Relaxed point defects in K2HfI6 (C2/m)

Each is one defect in a periodic cell, named by the atoms that it adds and removes. Nearby atoms may have rearranged, and its site needn't be the most stable one. Unless it was free, the lattice is the bulk crystal's, which may come from another functional.

Ta in place of one Hf atom (Hf5I36K12Ta, charge -1, atomic moments summing to 1.4 μB), relaxed in r2SCAN+rVV10:
54
Lattice="-4.3594 0 -13.0304 13.8747 0 -0.2446 -2.1797 -12.0739 -6.5152" pbc="T T T"
I -3.969 -11.991 -18.342
I 6.384 -10.041 -18.015
I -0.301 -10.03 -17.748
K 7.265 -11.917 -15.12
I 3.253 -10.092 -15.068
I -3.623 -6.103 -14.973
I 3.386 -6.05 -14.986
K 7.411 -3.782 -14.944
I -3.499 -10.071 -14.814
K 0.266 -7.96 -14.833
I 6.921 -8.148 -14.359
I -0.025 -4.155 -14.191
Ta 9.511 -0.004 -13.275
Hf 2.6 -4.029 -13.144
Hf -4.33 -8.036 -13.021
I 5.24 -12.016 -12.175
I 5.249 -3.975 -12.142
I -1.709 -7.952 -11.943
K 4.911 -8.11 -11.498
K -2.237 -3.862 -11.474
K 5.071 -0.022 -11.539
I 8.807 -10.012 -11.356
I 8.738 -6.053 -11.42
I 8.673 -1.945 -11.375
I 1.853 -10.058 -11.287
I 1.835 -2.007 -11.308
I 1.907 -6.008 -11.222
I 5.434 -6.082 -8.573
I 5.5 -10.079 -8.467
I 5.485 -2.019 -8.496
I -1.34 -10.136 -8.412
I -1.374 -6.018 -8.384
I -1.483 -2.056 -8.42
K 9.588 -8.188 -8.31
K 2.428 -3.984 -8.288
K 2.246 -12.052 -8.249
I 9.052 -4.149 -7.848
I 2.087 -8.097 -7.649
I 2.092 -0.065 -7.61
Hf 11.674 -4.05 -6.771
Hf 4.735 -8.05 -6.641
Hf 4.754 -0.002 -6.635
I 7.359 -7.924 -5.598
I 0.417 -3.923 -5.426
K 7.078 -4.092 -4.959
I 10.819 -2.028 -4.972
K -0.063 -8.317 -4.841
I 3.956 -6.016 -4.811
I 10.973 -5.986 -4.823
I 4.083 -1.986 -4.716
K 0.055 -0.159 -4.665
I 7.631 -2.044 -2.032
I 0.949 -2.04 -1.773
I 11.298 -0.094 -1.444

Ta in place of one Hf atom (Hf5I36K12Ta, charge -3, atomic moments summing to 2.7 μB), relaxed in r2SCAN+rVV10:
54
Lattice="-4.3594 0 -13.0304 13.8747 0 -0.2446 -2.1797 -12.0739 -6.5152" pbc="T T T"
I -3.955 -11.967 -18.294
I 6.361 -9.988 -18.089
I -0.226 -10.033 -17.755
K 7.31 -11.842 -15.204
I 3.175 -10.155 -15.185
I -3.702 -6.1 -15.066
I 3.412 -6.074 -14.959
K 7.38 -3.706 -14.867
I -3.384 -10.029 -14.811
K 0.282 -7.958 -14.835
I 6.916 -8.248 -14.384
I -0.068 -4.279 -14.163
Hf -4.327 -7.998 -13.057
Hf 2.563 -4.042 -13.133
Ta -4.358 -0.003 -13.029
I 5.269 -11.863 -12.211
I 5.207 -3.938 -12.11
I -1.729 -7.752 -11.951
K 5.121 -0.242 -11.557
K 4.893 -8.172 -11.505
I 8.643 -6.016 -11.5
K -2.3 -3.778 -11.467
I 1.79 -9.988 -11.381
I 8.874 -10 -11.386
I 1.759 -2.02 -11.299
I 8.614 -1.921 -11.315
I 1.924 -6.016 -11.176
I 5.418 -6.08 -8.624
I -1.277 -10.157 -8.473
I 5.566 -10.075 -8.476
I -1.55 -2.056 -8.388
I 5.543 -2.095 -8.408
K 9.659 -8.272 -8.311
I -1.291 -6.035 -8.308
K 2.447 -3.933 -8.277
K 2.202 -11.838 -8.241
I 9.067 -4.334 -7.84
I 2.132 -8.142 -7.67
I 2.067 -0.223 -7.57
Hf 4.777 -8.039 -6.653
Hf 11.664 -4.074 -6.732
Hf 4.757 -0.006 -6.635
I 7.41 -7.803 -5.627
I 0.417 -3.82 -5.403
K 7.064 -4.104 -4.955
I 10.709 -2.065 -4.959
K -0.036 -8.389 -4.912
I 3.928 -5.998 -4.838
I 11.043 -5.99 -4.743
I 4.161 -1.929 -4.6
K -0.002 -0.23 -4.583
I 7.554 -2.037 -2.022
I 0.976 -2.09 -1.701
I 11.297 -0.12 -1.5

Ta in place of one Hf atom (Hf5I36K12Ta, charge -2, atomic moments summing to 2 μB), relaxed in r2SCAN+rVV10:
54
Lattice="-4.3594 0 -13.0304 13.8747 0 -0.2446 -2.1797 -12.0739 -6.5152" pbc="T T T"
I -3.991 -11.973 -18.251
I 6.335 -10.011 -18.085
I -0.269 -10.007 -17.712
K 7.332 -11.896 -15.202
I 3.167 -10.141 -15.147
I -3.682 -6.11 -15.043
I 3.419 -6.079 -14.949
K 7.395 -3.717 -14.89
I -3.417 -10.058 -14.777
K 0.266 -7.903 -14.833
I 6.908 -8.241 -14.389
I -0.054 -4.231 -14.188
Ta 9.513 -0.002 -13.274
Hf 2.575 -4.024 -13.152
Hf -4.344 -8.006 -13.043
I 5.253 -11.894 -12.219
I 5.205 -3.941 -12.12
I -1.736 -7.801 -11.945
K 5.184 -0.18 -11.582
K 4.924 -8.167 -11.486
I 8.649 -6.009 -11.497
K -2.317 -3.789 -11.494
I 1.805 -10.013 -11.368
I 8.818 -9.969 -11.35
I 1.781 -1.986 -11.344
I 8.581 -1.927 -11.347
I 1.928 -6.004 -11.201
I 5.425 -6.098 -8.603
I -1.25 -10.144 -8.436
I 5.543 -10.109 -8.431
I -1.494 -2.087 -8.422
I 5.529 -2.073 -8.42
K 9.669 -8.254 -8.289
I -1.29 -6.048 -8.304
K 2.415 -3.957 -8.296
K 2.144 -11.9 -8.211
I 9.076 -4.303 -7.85
I 2.131 -8.136 -7.667
I 2.079 -0.194 -7.565
Hf 11.682 -4.068 -6.748
Hf 4.762 -8.057 -6.634
Hf 4.754 -0.007 -6.636
I 7.392 -7.853 -5.6
I 0.425 -3.82 -5.399
K 7.086 -4.161 -4.957
I 10.738 -2.03 -5.006
K -0.053 -8.374 -4.894
I 3.922 -5.991 -4.849
I 11.033 -5.98 -4.757
I 4.172 -1.942 -4.636
K -0.016 -0.167 -4.58
I 7.588 -2.059 -2.061
I 1.001 -2.066 -1.703
I 11.326 -0.108 -1.54

Ta in place of one Hf atom (Hf5I36K12Ta, charge +1), relaxed in HSE06:
54
Lattice="-4.3594 0 -13.0304 13.8747 0 -0.2446 -2.1797 -12.0739 -6.5152" pbc="T T T"
I -3.983 -12.067 -18.581
I 6.667 -10.123 -17.995
I -0.449 -10.027 -17.807
I 3.408 -10.115 -15.017
I 3.402 -6.007 -14.969
I -3.594 -10.029 -14.905
I -3.58 -6.034 -14.873
K 7.073 -4.283 -14.922
K 7.252 -12.045 -14.79
K 0.367 -8.067 -14.832
I 6.907 -8.102 -14.344
I -0.002 -4.004 -14.304
Ta 9.51 -0.006 -13.276
Hf 2.579 -4.004 -13.152
Hf -4.35 -8.046 -13.031
I 5.157 -12.055 -11.992
I -1.738 -8.054 -11.958
I 5.162 -3.936 -11.999
K 4.8 -8.114 -11.474
I 8.734 -5.989 -11.492
I 8.783 -9.989 -11.355
K -1.895 -4.292 -11.356
I 8.834 -1.903 -11.42
K 4.688 -0.024 -11.411
I 1.745 -10.077 -11.337
I 1.79 -5.972 -11.281
I 1.703 -2.02 -11.336
I 5.549 -6.109 -8.514
I 5.595 -2.002 -8.454
K 2.638 -12.05 -8.377
I -1.507 -10.174 -8.365
I 5.626 -10.063 -8.45
K 9.242 -7.773 -8.427
I -1.448 -2.083 -8.423
I -1.387 -6.083 -8.301
K 2.54 -3.972 -8.309
I 2.175 -8.137 -7.789
I 9.078 -4.028 -7.825
I 2.182 -0.018 -7.798
Hf 11.692 -4.035 -6.752
Hf 4.758 -8.071 -6.638
Hf 4.759 -0.002 -6.638
I 7.339 -8.081 -5.487
I 0.432 -3.975 -5.439
K 6.971 -3.999 -4.956
K 0.075 -0.033 -5.008
K 0.267 -7.825 -4.863
I 10.923 -6.057 -4.923
I 10.931 -2.063 -4.87
I 3.941 -6.065 -4.825
I 3.926 -1.957 -4.768
I 7.778 -2.042 -1.981
I 0.665 -1.965 -1.791
I 11.312 -0.016 -1.204

Ta in place of one Hf atom (Hf5I36K12Ta, atomic moments summing to 0.7 μB), relaxed in HSE06:
54
Lattice="-4.3594 0 -13.0304 13.8747 0 -0.2446 -2.1797 -12.0739 -6.5152" pbc="T T T"
I -3.975 -11.928 -18.482
I 6.49 -10.068 -18.045
I -0.327 -10.008 -17.745
I 3.287 -10.124 -15.076
K 7.238 -11.906 -14.979
I 3.448 -6.026 -14.961
K 7.259 -3.967 -14.969
I -3.63 -6.083 -14.921
I -3.49 -10.053 -14.813
K 0.331 -7.951 -14.813
I 6.933 -8.164 -14.359
I -0.002 -4.157 -14.228
Hf 2.604 -4.025 -13.149
Hf -4.338 -8.051 -13.009
Ta -4.359 -0.004 -13.028
I 5.195 -11.979 -12.089
I 5.216 -3.866 -12.089
I -1.732 -7.914 -11.934
K 4.881 -8.185 -11.492
I 8.667 -6.05 -11.459
K 4.83 -0.074 -11.495
K -2.127 -4.115 -11.409
I 1.729 -2.018 -11.357
I 8.823 -1.91 -11.361
I 1.759 -10.062 -11.347
I 8.825 -10.008 -11.339
I 1.923 -5.99 -11.235
I 5.426 -6.102 -8.565
I -1.482 -10.173 -8.426
I 5.594 -10.075 -8.423
K 9.47 -7.949 -8.379
I -1.495 -2.057 -8.44
I 5.57 -2.023 -8.441
K 2.488 -12.003 -8.295
I -1.328 -6.019 -8.335
K 2.463 -3.924 -8.295
I 9.069 -4.161 -7.852
I 2.12 -8.204 -7.7
I 2.141 -0.106 -7.698
Hf 11.676 -4.023 -6.778
Hf 4.735 -8.053 -6.639
Hf 4.756 -0.005 -6.637
I 7.341 -7.927 -5.56
I 0.405 -3.906 -5.431
K 7.013 -4.106 -4.975
I 10.824 -2.031 -4.964
I 10.973 -6 -4.877
K 0.085 -8.129 -4.815
I 3.895 -6.042 -4.837
K 0.089 -0.167 -4.81
I 4.044 -1.956 -4.71
I 7.653 -2.061 -2.037
I 0.849 -2.013 -1.739
I 11.314 -0.164 -1.3

Ta in place of one Hf atom (Hf5I36K12Ta, charge -1, atomic moments summing to 1.4 μB), relaxed in HSE06:
54
Lattice="-4.3594 0 -13.0304 13.8747 0 -0.2446 -2.1797 -12.0739 -6.5152" pbc="T T T"
I -3.987 -11.986 -18.353
I 6.385 -10.05 -18.036
I -0.294 -10.017 -17.754
K 7.263 -11.915 -15.123
I 3.239 -10.096 -15.059
I -3.629 -6.12 -14.962
I 3.386 -6.052 -14.973
K 7.413 -3.772 -14.944
I -3.492 -10.07 -14.799
K 0.271 -7.962 -14.839
I 6.933 -8.141 -14.344
I -0.014 -4.16 -14.181
Ta 9.512 -0.003 -13.273
Hf 2.608 -4.025 -13.147
Hf -4.326 -8.043 -13.014
I 5.233 -12.014 -12.183
I 5.245 -3.974 -12.142
I -1.71 -7.946 -11.955
K 4.911 -8.117 -11.494
K -2.242 -3.851 -11.475
K 5.077 -0.021 -11.546
I 8.798 -10.015 -11.365
I 8.731 -6.054 -11.436
I 8.679 -1.925 -11.383
I 1.848 -10.063 -11.304
I 1.839 -2.015 -11.317
I 1.915 -5.997 -11.233
I 5.426 -6.086 -8.565
I 5.491 -10.073 -8.464
I 5.488 -2.019 -8.481
I -1.347 -10.154 -8.401
I -1.375 -6.009 -8.364
I -1.471 -2.057 -8.413
K 9.59 -8.201 -8.308
K 2.431 -3.978 -8.291
K 2.245 -12.055 -8.244
I 9.052 -4.161 -7.841
I 2.093 -8.103 -7.644
I 2.101 -0.065 -7.598
Hf 11.666 -4.039 -6.773
Hf 4.733 -8.052 -6.644
Hf 4.756 -0.004 -6.635
I 7.352 -7.917 -5.603
I 0.405 -3.928 -5.444
K 7.074 -4.093 -4.954
I 10.819 -2.021 -4.979
K -0.068 -8.326 -4.84
I 3.957 -6.021 -4.822
I 10.98 -5.98 -4.84
I 4.092 -1.982 -4.724
K 0.052 -0.162 -4.662
I 7.622 -2.048 -2.028
I 0.946 -2.028 -1.752
I 11.319 -0.1 -1.435

Ta in place of one Hf atom (Hf5I36K12Ta, charge -2, atomic moments summing to 2 μB), relaxed in HSE06:
54
Lattice="-4.3594 0 -13.0304 13.8747 0 -0.2446 -2.1797 -12.0739 -6.5152" pbc="T T T"
I -3.983 -11.989 -18.238
I 6.313 -10.009 -18.09
I -0.238 -9.998 -17.739
K 7.349 -11.887 -15.287
I 3.159 -10.157 -15.143
I -3.684 -6.141 -15.057
I 3.392 -6.073 -14.95
K 7.45 -3.626 -14.857
I -3.41 -10.063 -14.752
K 0.242 -7.925 -14.828
I 6.932 -8.221 -14.383
I -0.039 -4.246 -14.163
Hf 2.574 -4.03 -13.143
Hf -4.334 -8.01 -13.046
Ta -4.36 -0.002 -13.029
I 5.248 -11.902 -12.25
I 5.206 -3.971 -12.134
I -1.745 -7.795 -11.943
K 5.294 -0.168 -11.597
K 4.945 -8.148 -11.496
I 8.671 -6.013 -11.514
K -2.355 -3.648 -11.535
I 1.825 -10.019 -11.376
I 8.81 -9.967 -11.376
I 1.811 -2.013 -11.332
I 8.553 -1.913 -11.349
I 1.921 -6.005 -11.21
I 5.431 -6.102 -8.599
I -1.221 -10.159 -8.436
I 5.517 -10.087 -8.435
I -1.494 -2.086 -8.396
I 5.505 -2.072 -8.412
I -1.312 -6.037 -8.299
K 2.399 -3.975 -8.286
K 2.034 -11.91 -8.194
K 9.706 -8.395 -8.247
I 9.087 -4.299 -7.849
I 2.131 -8.097 -7.654
I 2.085 -0.183 -7.537
Hf 11.676 -4.065 -6.744
Hf 4.763 -8.051 -6.643
Hf 4.754 -0.007 -6.638
I 7.373 -7.836 -5.62
I 0.405 -3.839 -5.401
K 7.106 -4.135 -4.963
I 10.725 -2.033 -5.024
K -0.103 -8.469 -4.924
I 3.953 -5.987 -4.857
I 11.038 -5.953 -4.75
I 4.175 -1.926 -4.642
K -0.035 -0.186 -4.489
I 7.559 -2.068 -2.034
I 1.025 -2.071 -1.697
I 11.32 -0.097 -1.55

Te in place of one I atom (Hf6I35K12Te, charge -1), relaxed in r2SCAN+rVV10:
54
Lattice="-4.3594 0 -13.0304 13.8747 0 -0.2446 -2.1797 -12.0739 -6.5152" pbc="T T T"
Hf 7.264 -11.915 -19.648
I -3.939 -12.022 -18.333
K 3.003 -11.931 -18.065
Te 6.349 -10.024 -18.025
I -0.304 -10.023 -17.768
K 7.227 -11.943 -15.14
I 3.272 -10.045 -15.028
I -3.608 -6.097 -14.951
I 3.345 -6.05 -15.022
K 7.418 -3.821 -14.971
I -3.545 -10.078 -14.828
K 0.257 -7.991 -14.849
I 6.916 -8.094 -14.323
I -0.023 -4.103 -14.19
Hf 2.581 -12.059 -13.16
Hf 2.615 -4.03 -13.154
Hf -4.329 -8.042 -13.007
I 5.24 -12.038 -12.177
I 5.267 -4.064 -12.168
I -1.692 -8 -11.96
K 4.89 -8.051 -11.486
K -2.206 -3.891 -11.464
I 8.807 -10.034 -11.364
I 8.777 -6.082 -11.363
I 8.673 -2.005 -11.402
I 1.871 -10.06 -11.273
I 1.918 -1.991 -11.315
I 1.872 -5.995 -11.228
I 5.436 -6.046 -8.558
I -1.28 -10.165 -8.452
I 5.458 -10.056 -8.489
I 5.481 -1.969 -8.547
I -1.426 -6.044 -8.395
I -1.453 -2.069 -8.428
K 9.613 -8.301 -8.261
K 2.438 -3.976 -8.298
I 9.036 -4.099 -7.842
I 2.071 -8.042 -7.641
I 2.097 -0.012 -7.623
Hf 11.661 -4.056 -6.783
Hf 4.717 -8.027 -6.643
I 7.35 -7.924 -5.612
I 0.417 -3.953 -5.441
K 7.064 -4.084 -4.96
I 10.834 -2.03 -4.98
K -0.076 -8.307 -4.826
I 3.962 -6.016 -4.779
I 10.951 -5.972 -4.825
I 4.057 -1.993 -4.758
K 0.075 -0.198 -4.696
I 7.65 -2.049 -2.039
I 0.929 -2.017 -1.723
K 4.437 -0.024 -1.742
I 11.306 -0.142 -1.506

Te in place of one I atom (Hf6I35K12Te, charge +1), relaxed in r2SCAN+rVV10:
54
Lattice="-4.3594 0 -13.0304 13.8747 0 -0.2446 -2.1797 -12.0739 -6.5152" pbc="T T T"
Hf -6.142 -12.065 -19.341
I -0.286 -9.961 -17.801
Te 7.257 -10.182 -17.443
I -4.22 -10.029 -15.451
I 3.466 -5.722 -15.19
I 3.377 -10.218 -15.096
K 0.585 -7.781 -15.02
I -3.679 -6.076 -15.046
K 7.016 -4.269 -14.92
I 0.02 -3.826 -14.369
I 6.64 -7.838 -14.26
Hf 9.301 -8.028 -13.449
Hf 2.566 -4.024 -13.111
I -1.884 -8.672 -12.643
I -1.346 -0.261 -12.092
I 5.137 -4.182 -11.918
I 4.943 -12.039 -11.841
I 8.587 -10.087 -11.618
I 1.637 -6.231 -11.614
I 9.039 -6.071 -11.5
I 1.566 -10.041 -11.448
I 8.878 -2.075 -11.416
K 4.737 -8.315 -11.312
K -1.822 -3.897 -11.344
K 4.553 -0.393 -11.283
I 1.689 -2.359 -10.983
K 2.725 -11.866 -8.568
I 5.741 -6.167 -8.641
K 9.379 -7.841 -8.437
I -1.265 -5.943 -8.444
I -1.209 -10.112 -8.291
I 6.019 -10.048 -8.329
K 2.541 -4.495 -8.272
I 5.494 -2.164 -8.3
I -1.59 -1.909 -8.258
K 9.018 -0.481 -8.209
I 2.431 -8.215 -8.002
I 2.039 -0.033 -7.877
I 9.042 -4.186 -7.832
Hf 11.654 -4.036 -6.738
Hf 4.55 -0.012 -6.673
Hf 4.973 -8.023 -6.647
I 9.444 -10.881 -6.447
I 7.416 -7.702 -5.38
I 0.39 -3.873 -5.444
K 0.306 -7.685 -5.297
I 11.04 -6.169 -4.992
I 3.888 -5.941 -5.018
K 6.905 -3.662 -4.959
K 0.017 -0.092 -4.927
I 10.696 -2.173 -4.805
I 3.695 -1.873 -4.709
I 0.199 -1.887 -1.875
I 7.874 -1.801 -1.582

Te in place of one I atom (Hf6I35K12Te, atomic moments summing to 0.6 μB), loosely relaxed in r2SCAN+rVV10:
54
Lattice="-4.3594 0 -13.0304 13.8747 0 -0.2446 -2.1797 -12.0739 -6.5152" pbc="T T T"
I -0.191 -10.241 -17.924
I 7.018 -9.899 -17.949
I 3.397 -10.29 -15.225
I -3.421 -9.81 -15.069
K 7.322 -11.916 -14.873
I 3.229 -6.217 -14.867
K 7.089 -3.67 -14.898
K 0.283 -8.375 -14.799
I -3.84 -5.832 -14.802
I 6.859 -8.183 -14.349
I -0.106 -4.141 -14.16
Hf 9.49 -7.999 -13.319
Hf 2.475 -4.13 -13.09
Te -1.701 -0.474 -12.317
I 5.184 -11.995 -12.053
I -1.776 -7.783 -11.986
I 5.149 -4.138 -12.045
I 8.909 -10.13 -11.556
I 1.79 -9.975 -11.482
K 4.839 -7.873 -11.491
K 4.971 -0.413 -11.511
I 8.56 -6.15 -11.341
K -2.372 -4.059 -11.324
I 1.819 -2.077 -11.271
I 8.52 -1.788 -11.341
I 1.751 -6.004 -11.107
I 5.747 -9.921 -8.606
I -1.44 -10.064 -8.514
K 9.384 -8.172 -8.484
K 2.741 -11.851 -8.43
I 5.408 -6.002 -8.414
I 5.535 -2.128 -8.386
I -1.488 -2.018 -8.416
K 2.408 -3.923 -8.272
I -1.375 -6.048 -8.213
I 9.093 -11.999 -7.883
I 9.041 -4.102 -7.818
I 2.192 -8.262 -7.727
I 2.133 -0.094 -7.734
Hf 11.629 -3.983 -6.726
Hf 4.783 -0.027 -6.667
Hf 4.811 -8.104 -6.623
Hf -2.142 -11.955 -6.499
I 7.429 -7.944 -5.538
I 0.413 -3.839 -5.395
K 0.279 -7.525 -4.886
K 6.931 -4.218 -4.929
I 10.856 -1.932 -4.945
K 0.179 -0.126 -4.814
I 3.855 -6.237 -4.663
I 10.908 -5.858 -4.721
I 4.016 -1.935 -4.678
I 7.7 -2.177 -1.99
I 0.841 -1.975 -1.784

Te in place of one I atom (Hf6I35K12Te, charge +3), relaxed in r2SCAN+rVV10:
54
Lattice="-4.3594 0 -13.0304 13.8747 0 -0.2446 -2.1797 -12.0739 -6.5152" pbc="T T T"
K 2.251 -11.995 -18.058
Te 7.811 -9.284 -18.021
I -4.134 -11.509 -17.917
I -0.409 -9.704 -17.789
I 3.378 -10.255 -15.164
I 7.324 -9.323 -15.186
K 0.568 -7.93 -14.817
I -3.957 -6.034 -14.771
I -2.587 -9.782 -14.636
I 3.656 -6.044 -14.647
I -0.109 -4.446 -14.554
K 6.748 -4.129 -14.573
Hf 2.316 -3.916 -13.233
Hf -4.291 -8.253 -13.083
Hf 9.485 -0.035 -13.144
I 7.41 -6.865 -12.168
I 1.022 -9.978 -11.859
I 1.013 -1.727 -11.899
I 8.875 -10.545 -11.761
I 4.797 -11.52 -11.695
I 4.675 -3.431 -11.676
K 4.125 -8.074 -11.453
I -2.393 -7.487 -11.257
I 1.488 -5.745 -11.221
K -1.84 -3.931 -11.242
I 8.627 -1.539 -11.011
K 8.869 -8.187 -8.927
I 5.739 -6.172 -8.779
K 2.656 -11.85 -8.483
I 5.915 -10.199 -8.289
I 2.413 -0.6 -8.328
I 9.452 -4.619 -8.232
K 2.793 -4.124 -8.245
I 2.442 -8.3 -8.108
I -0.658 -5.95 -8.064
I -1.496 -1.91 -8.126
I -1.538 -9.717 -7.854
I 6.013 -2.213 -7.89
K 9.178 -0.671 -7.574
Hf 4.984 -8.01 -6.791
Hf 4.647 -0.026 -6.688
Hf -2.045 -4.151 -6.516
I 7.502 -7.926 -5.53
K 0.371 -0.173 -5.41
I 4.101 -5.753 -5.256
K 7.249 -4.257 -5.099
K 1.104 -7.251 -4.983
I 0.312 -3.728 -5.015
I 10.996 -6.385 -4.898
I 10.425 -2.595 -4.822
I 3.74 -1.768 -4.657
I 7.581 -2.132 -2.17
I 1.206 -1.844 -1.412
I 11.362 -0.031 -1.252

Te in place of one I atom (Hf6I35K12Te, charge +2, atomic moments summing to 0.6 μB), relaxed in r2SCAN+rVV10:
54
Lattice="-4.3594 0 -13.0304 13.8747 0 -0.2446 -2.1797 -12.0739 -6.5152" pbc="T T T"
I -3.924 -11.693 -18.309
Te 7.386 -9.592 -18.17
I -0.283 -9.814 -17.769
I 7.146 -9.319 -15.233
I 3.157 -10.089 -15.02
I -3.816 -6.062 -14.987
I -2.77 -9.915 -14.708
I 3.695 -6.107 -14.71
K 6.927 -3.89 -14.731
K 0.3 -7.899 -14.593
I -0.015 -4.352 -14.519
Hf 2.498 -3.996 -13.254
Hf -4.358 -8.182 -13.246
Hf 9.525 -0.206 -13.087
I 7.492 -6.589 -12.324
I 4.88 -3.59 -11.755
I 1.333 -1.824 -11.812
I 4.838 -11.526 -11.733
I 8.787 -10.255 -11.678
I 0.957 -10.106 -11.637
K 4.248 -8.095 -11.483
I -2.352 -7.387 -11.501
I 1.58 -5.834 -11.253
K -1.648 -3.835 -11.278
K 4.489 -0.128 -11.176
I 8.988 -2.002 -11.081
K 8.943 -7.852 -8.966
I 5.707 -6.152 -8.734
K 2.744 -11.923 -8.396
I 6.008 -10.161 -8.33
K 2.73 -4.17 -8.227
I -1.51 -1.906 -8.224
I 2.474 -8.37 -8.116
I -0.946 -5.935 -8.119
I 5.963 -2.039 -8.098
I 2.311 -0.623 -8.13
I -1.828 -9.822 -7.914
I 9.288 -4.395 -7.907
K 9.208 -0.634 -7.666
Hf 5.022 -8.074 -6.754
Hf 4.608 -0.011 -6.61
Hf -2.068 -4.031 -6.374
I 7.568 -7.852 -5.541
I 0.518 -3.716 -5.273
K 0.11 -0.157 -5.305
K 0.769 -7.458 -5.194
I 3.981 -5.92 -5.182
K 7.104 -4.204 -5.031
I 10.774 -2.073 -4.799
I 11.059 -5.94 -4.682
I 3.978 -1.905 -4.632
I 7.738 -2.17 -2.184
I 0.96 -1.857 -1.75
I 11.237 -0.165 -0.818

One I vacancy (Hf8I47K16, net moment 1 μB), relaxed in r2SCAN+rVV10:
71
Lattice="4.3594 -8.0493 13.0304 4.3594 8.0493 13.0304 -18.234 0 -12.7858" pbc="T T T"
I -15.532 1.631 -7.753
I -11.757 -0.007 -7.41
Hf -9.106 -0.001 -6.381
Hf -16.034 3.99 -6.235
K -13.786 0.538 -4.531
I -10.002 1.586 -4.18
I -12.976 -1.627 -1.919
K -9.242 -0.623 -1.591
I -13.32 -5.696 -1.277
I -6.471 1.65 -1.332
I -13.427 2.335 -1.22
I -9.519 -4.055 -1.05
I -9.646 4.099 -0.889
I -2.614 0.229 -0.663
Hf -6.995 4.036 0.138
I -11.261 0.002 1.292
I -7.585 -1.719 1.607
K -11.416 -4.411 1.821
K -4.999 0.596 1.966
K -11.688 3.411 1.995
I -7.877 -5.643 2.271
I -7.979 2.481 2.34
I -3.79 -1.573 4.411
I -10.785 -2.439 4.61
I -10.779 5.612 4.565
K -0.072 -0.589 4.788
K -6.986 -3.468 4.877
K -7.027 4.642 4.916
I -4.233 2.371 5.144
I -4.199 -5.686 5.156
I -11.172 1.653 5.267
I -0.471 -3.981 5.475
I -0.462 3.988 5.51
I -7.377 -0.074 5.568
Hf 2.177 -4.017 6.515
Hf -4.729 -0.024 6.63
I -8.994 -4.137 7.732
I -2.078 0.052 7.653
I -9.039 4.025 7.78
I 1.632 -1.667 8.03
I -5.231 -2.401 8.099
I -5.294 5.678 8.132
K -2.437 -4.648 8.36
K -9.422 0.652 8.385
K -2.497 3.448 8.393
I 1.27 -5.634 8.704
I -5.683 1.543 8.814
I 1.312 2.453 8.781
I -8.483 -1.708 10.825
I -1.695 -2.451 10.974
I -1.597 5.646 10.989
K 2.069 -3.524 11.348
K 2.038 4.771 11.39
K -4.813 -0.516 11.525
I -1.969 1.646 11.637
I 1.67 -0.128 12.04
Hf -9.354 -0.198 12.927
Hf 4.315 -0.047 13.055
Hf -2.549 3.999 13.125
I 0.007 -4.083 14.23
I 0.062 3.997 14.23
I -6.991 0.143 14.41
I 3.834 5.778 14.525
I 3.82 -2.444 14.56
I -3.141 -1.631 14.655
K -0.316 0.59 14.899
I 3.402 1.538 15.253
I 0.52 -1.595 17.485
K 4.28 -0.643 17.839
I 2.27 0.003 20.7
I 6.05 -1.673 21.073

One Hf vacancy (Hf7I48K16), relaxed in r2SCAN+rVV10:
71
Lattice="4.3594 -8.0493 13.0304 4.3594 8.0493 13.0304 -18.234 0 -12.7858" pbc="T T T"
I -15.575 -1.64 -7.694
I -11.798 -0.101 -7.497
K -13.735 -0.4 -4.568
I -9.979 -1.704 -4.299
I -13.026 2.069 -1.959
K -9.244 0.487 -1.682
I -13.1 -1.882 -1.431
I -6.345 -1.62 -1.408
I -9.494 -4.132 -0.984
I -9.467 3.871 -0.828
Hf -13.833 0.332 0.178
Hf -6.833 3.863 0.209
I -11.186 0.364 1.244
K -4.287 -0.393 1.471
I -7.355 1.532 1.711
K -11.296 -3.057 1.891
I -0.735 0.935 1.86
K -11.72 4.858 2.034
I -7.802 -2.446 2.27
I -7.672 5.52 2.346
I -1.277 -1.786 2.874
I -10.808 -5.672 4.269
I -3.993 1.38 4.56
I -10.831 2.561 4.579
K -7.134 -4.795 4.744
K -7.088 3.369 5.028
I -4.223 5.619 5.039
I -11.255 -1.643 5.078
I -0.509 3.819 5.079
K -0.226 0.359 5.267
I -4.456 -2.542 5.369
I -7.622 -0.038 5.717
I -0.557 -4.111 5.79
Hf -11.776 -4.094 6.427
Hf 2.157 -3.997 6.611
Hf -4.776 7.979 6.553
Hf -4.995 -0.148 6.725
I -9.138 -3.975 7.535
I -2.351 -0.161 7.904
I 1.644 1.663 7.859
I -9.084 4.066 7.92
I -5.424 -5.798 8.085
I -5.43 2.319 8.146
K -2.489 4.498 8.057
I 1.035 5.502 8.312
K -2.741 -3.542 8.553
K -9.505 -0.688 8.651
I 1.314 -2.439 8.836
I -5.922 -1.631 9.004
I -1.436 2.61 10.842
I -1.64 -5.787 10.98
K -4.206 0.638 10.987
K 1.824 -5.054 11.126
K 2.025 3.712 11.228
I 2.131 7.311 11.476
I -1.831 -1.842 11.72
I 1.761 0.277 11.933
I -8.776 -0.826 12.28
Hf -2.504 4.053 13.1
I 4.418 -4.843 13.314
I -6.226 -0.307 13.52
I 0.232 -4.244 14.189
I 0.087 4.112 14.211
I -2.961 1.579 14.473
I 3.804 2.62 14.554
K -0.127 -0.737 14.781
I 3.523 -1.366 15.078
I 0.467 1.546 17.405
K 4.253 0.679 17.764
I 2.223 -0.042 20.613
I 6.06 1.549 20.974
